Relaxed structures from a DFT study of these cases:
- TiCl4 adsorbed on amorphous HfO2 with 6.7 OH per nm²
- the reaction TiCl4 → TiCl3* + Cl* on amorphous HfO2 with 6.7 OH per nm²
- the reaction O-H* + TiCl4 → O-TiCl3* + HCl on amorphous HfO2 with 6.7 OH per nm²

They can include metastable forms and reference structures, such as a clean host or a free molecule. Learned potentials proposed many of the starting structures, and made any amorphous part.

A slab (Cl3H13Hf28O63Ti), relaxed in r2SCAN+rVV10 with the first 49 atoms held:
108
Lattice="11.0452 0 0 -0.3012 10.8186 0 0 0 30" pbc="T T F"
H 3.936 6.808 6
O 4.146 7.474 6.655
H 0.503 1.544 7.021
H 2.618 3.776 7.006
O 1.034 0.885 7.479
O 1.971 3.436 7.627
H 6.892 8.544 7.691
O 1.544 9.102 7.87
O 9.528 8.735 8.066
Hf 3.057 7.979 8.209
H 4.377 10.627 8.22
O 2.018 6.307 8.3
O 4.565 9.685 8.312
O 6.901 8.256 8.61
Hf -0.088 9.996 8.558
O 10.165 4.413 8.75
Hf 2.333 1.742 8.914
O 4.261 1.958 8.916
Hf 1.026 4.792 8.981
H 6.879 6.044 8.958
O 9.872 0.572 9.287
O 6.962 5.309 9.578
O 7.57 2.533 9.751
Hf 8.725 8.243 9.782
O 1.72 0.124 9.932
Hf 5.617 9.168 10.042
O 1.548 3.061 10.13
Hf 8.717 4.309 10.109
O 3.958 7.954 10.117
Hf 5.618 2.347 10.356
O 9.403 6.454 10.39
O 10.53 9.066 10.431
O 5.564 0.263 10.567
Hf 8.797 1.012 10.78
O 7.66 9.826 10.836
O 0.983 5.385 10.872
O 5.046 4.194 10.951
O 6.887 7.56 10.973
O 9.74 2.813 11.216
Hf 6.206 5.764 11.69
O 1.466 8.172 11.661
Hf 0.732 10.249 11.7
Hf -0.152 6.857 11.828
Hf 0.517 3.438 11.92
O 7.726 4.499 11.956
O 4.279 2.08 12.061
O 6.846 1.814 12.203
Hf 3.387 7.977 12.179
O 5.192 9.052 12.168
O 9.955 0.17 12.262
O 0.984 1.479 12.338
O 4.175 6.117 12.329
O 2.798 10.183 12.548
Hf 5.154 0.3 12.64
O 10.287 5.04 12.576
Hf 4.026 3.999 12.771
O 9.401 8.105 12.799
Hf 7.377 8.68 12.766
O 2.083 3.906 13.165
O 6.768 6.857 13.47
O 6.686 10.445 13.517
Hf 7.476 3.129 13.592
O 5.781 4.263 13.586
O 0.447 9.91 13.732
O 0.392 6.869 13.91
Hf 10.775 1.059 13.983
O 10.956 3.151 14.194
O 2.98 8.122 14.236
O 8.848 1.729 14.282
O 4.422 0.176 14.531
Hf 10.231 5.156 14.556
O 8.275 4.729 14.787
Hf 10.146 8.605 14.753
Hf 2.252 10.086 14.766
H 5.804 4.822 14.92
O 7.933 8.734 14.893
O 6.526 1.896 15.03
O 3.219 5.271 15.021
O 1.553 1.235 15.067
Hf 1.838 3.308 15.142
Hf 7.892 0.157 15.164
O 3.885 2.915 15.221
Hf 7.438 6.632 15.4
Hf 1.902 6.816 15.389
O 9.606 10.524 15.386
O 9.482 6.827 15.588
O 0.742 5.032 15.793
O 5.901 5.229 15.854
O 0.979 8.632 15.869
Hf 4.906 1.393 16.071
Cl 5.406 8.043 16.469
O 3.134 10.718 16.694
O 6.578 0.129 16.807
Hf 4.137 4.714 16.763
O 2.349 3.566 17.208
H 6.03 10.08 17.168
O 2.793 6.374 17.257
H 2.652 10.635 17.521
O 4.999 2.875 17.573
H 1.681 4.125 17.622
O 7.585 6.767 17.562
H 8.403 6.531 18.011
H 2.983 6.953 18.006
H 5.529 2.966 18.369
O 5.046 5.539 18.453
Ti 5.963 6.956 18.688
Cl 4.504 8.491 19.528
Cl 7.221 6.61 20.51

A slab (Cl3H13Hf28O63Ti), relaxed in r2SCAN+rVV10 with the first 49 atoms held:
108
Lattice="11.0452 0 0 -0.3012 10.8186 0 0 0 30" pbc="T T F"
H 3.936 6.808 6
O 4.146 7.474 6.655
H 0.503 1.544 7.021
H 2.618 3.776 7.006
O 1.034 0.885 7.479
O 1.971 3.436 7.627
H 6.892 8.544 7.691
O 1.544 9.102 7.87
O 9.528 8.735 8.066
Hf 3.057 7.979 8.209
H 4.377 10.627 8.22
O 2.018 6.307 8.3
O 4.565 9.685 8.312
O 6.901 8.256 8.61
Hf -0.088 9.996 8.558
O 10.165 4.413 8.75
Hf 2.333 1.742 8.914
O 4.261 1.958 8.916
Hf 1.026 4.792 8.981
H 6.879 6.044 8.958
O 9.872 0.572 9.287
O 6.962 5.309 9.578
O 7.57 2.533 9.751
Hf 8.725 8.243 9.782
O 1.72 0.124 9.932
Hf 5.617 9.168 10.042
O 1.548 3.061 10.13
Hf 8.717 4.309 10.109
O 3.958 7.954 10.117
Hf 5.618 2.347 10.356
O 9.403 6.454 10.39
O 10.53 9.066 10.431
O 5.564 0.263 10.567
Hf 8.797 1.012 10.78
O 7.66 9.826 10.836
O 0.983 5.385 10.872
O 5.046 4.194 10.951
O 6.887 7.56 10.973
O 9.74 2.813 11.216
Hf 6.206 5.764 11.69
O 1.466 8.172 11.661
Hf 0.732 10.249 11.7
Hf -0.152 6.857 11.828
Hf 0.517 3.438 11.92
O 7.726 4.499 11.956
O 4.279 2.08 12.061
O 6.846 1.814 12.203
Hf 3.387 7.977 12.179
O 5.192 9.052 12.168
O 9.954 0.17 12.262
O 0.984 1.479 12.338
O 4.176 6.117 12.33
O 2.798 10.184 12.549
Hf 5.153 0.3 12.641
O 10.288 5.04 12.576
Hf 4.028 3.998 12.771
O 9.402 8.105 12.799
Hf 7.378 8.682 12.765
O 2.083 3.908 13.165
O 6.769 6.857 13.469
O 6.686 10.445 13.517
Hf 7.476 3.127 13.592
O 5.781 4.263 13.588
O 0.446 9.909 13.732
O 0.391 6.869 13.911
Hf 10.774 1.059 13.983
O 10.956 3.15 14.192
O 2.976 8.122 14.233
O 8.847 1.728 14.284
O 4.422 0.178 14.532
Hf 10.232 5.155 14.556
O 8.275 4.728 14.785
Hf 10.146 8.605 14.754
Hf 2.251 10.087 14.766
H 5.809 4.817 14.925
O 7.934 8.735 14.892
O 6.526 1.894 15.032
O 3.223 5.274 15.023
O 1.552 1.235 15.066
Hf 1.839 3.308 15.141
Hf 7.89 0.155 15.165
O 3.886 2.915 15.218
Hf 7.437 6.631 15.395
Hf 1.901 6.817 15.388
O 9.605 10.524 15.387
O 9.481 6.826 15.589
O 0.744 5.029 15.792
O 5.907 5.224 15.858
O 0.978 8.632 15.871
Hf 4.904 1.395 16.073
Cl 5.388 8.042 16.432
O 3.13 10.724 16.694
O 6.575 0.129 16.809
Hf 4.138 4.719 16.764
O 2.357 3.561 17.207
H 6.025 10.084 17.178
O 2.782 6.371 17.261
H 2.65 10.639 17.522
O 5.005 2.882 17.573
H 1.691 4.117 17.628
O 7.57 6.802 17.555
H 8.388 6.586 18.014
H 2.97 6.955 18.006
H 5.548 2.973 18.359
O 5.04 5.565 18.449
Ti 5.945 6.993 18.669
Cl 4.487 8.548 19.478
Cl 7.195 6.687 20.503

A slab (Cl4H14Hf28O63Ti), relaxed in r2SCAN+rVV10 with the first 49 atoms held:
110
Lattice="11.0452 0 0 -0.3012 10.8186 0 0 0 30" pbc="T T F"
H 3.936 6.808 6
O 4.146 7.474 6.655
H 0.503 1.544 7.021
H 2.618 3.776 7.006
O 1.034 0.885 7.479
O 1.971 3.436 7.627
H 6.892 8.544 7.691
O 1.544 9.102 7.87
O 9.528 8.735 8.066
Hf 3.057 7.979 8.209
H 4.377 10.627 8.22
O 2.018 6.307 8.3
O 4.565 9.685 8.312
O 6.901 8.256 8.61
Hf -0.088 9.996 8.558
O 10.165 4.413 8.75
Hf 2.333 1.742 8.914
O 4.261 1.958 8.916
Hf 1.026 4.792 8.981
H 6.879 6.044 8.958
O 9.872 0.572 9.287
O 6.962 5.309 9.578
O 7.57 2.533 9.751
Hf 8.725 8.243 9.782
O 1.72 0.124 9.932
Hf 5.617 9.168 10.042
O 1.548 3.061 10.13
Hf 8.717 4.309 10.109
O 3.958 7.954 10.117
Hf 5.618 2.347 10.356
O 9.403 6.454 10.39
O 10.53 9.066 10.431
O 5.564 0.263 10.567
Hf 8.797 1.012 10.78
O 7.66 9.826 10.836
O 0.983 5.385 10.872
O 5.046 4.194 10.951
O 6.887 7.56 10.973
O 9.74 2.813 11.216
Hf 6.206 5.764 11.69
O 1.466 8.172 11.661
Hf 0.732 10.249 11.7
Hf -0.152 6.857 11.828
Hf 0.517 3.438 11.92
O 7.726 4.499 11.956
O 4.279 2.08 12.061
O 6.846 1.814 12.203
Hf 3.387 7.977 12.179
O 5.192 9.052 12.168
O 9.959 0.15 12.236
O 0.977 1.47 12.316
O 4.186 6.113 12.336
O 2.821 10.17 12.544
O 10.29 5.037 12.584
Hf 5.138 0.298 12.658
Hf 7.384 8.716 12.743
Hf 4.014 4.007 12.765
O 9.408 8.092 12.786
O 2.088 3.805 13.161
O 6.764 6.876 13.468
O 6.67 10.442 13.544
Hf 7.453 3.099 13.644
O 5.743 4.193 13.674
O 0.474 9.887 13.704
Hf 10.763 1.061 13.947
O 0.397 6.856 13.891
O 10.94 3.148 14.209
O 8.826 1.703 14.253
O 3.063 8.122 14.256
O 4.376 0.302 14.537
Hf 10.219 5.134 14.564
Hf 10.183 8.583 14.732
Hf 2.249 10.129 14.748
O 8.254 4.718 14.797
O 7.944 8.723 14.846
H 5.782 4.981 14.899
O 3.214 5.171 14.907
O 1.531 1.224 15.044
Hf 7.934 0.109 15.227
Hf 1.839 3.282 15.166
O 6.609 1.783 15.303
Hf 1.923 6.807 15.334
O 9.659 10.493 15.256
O 3.862 2.841 15.407
Hf 7.462 6.716 15.362
O 9.482 6.82 15.615
H 5.334 9.556 15.649
O 0.76 5.044 15.773
O 5.828 5.487 15.798
O 0.995 8.585 15.834
Hf 4.923 1.303 16.29
O 5.829 10.1 16.277
Hf 4.137 4.682 16.66
O 3.032 10.664 16.661
O 2.933 6.39 17.134
O 6.721 7.654 17.117
O 2.33 3.65 17.245
O 5.151 3.072 17.485
H 2.727 10.361 17.521
H 1.659 4.222 17.634
H 3.234 7.097 17.742
Cl 8.241 10.53 17.74
H 5.916 6.254 18.036
Ti 6.329 9.087 18.068
H 5.637 3.061 18.314
O 5.273 5.616 18.424
Cl 5.614 0.601 18.733
Cl 4.155 8.5 18.795
H 4.81 6.159 19.08
Cl 7.216 8.533 20.041
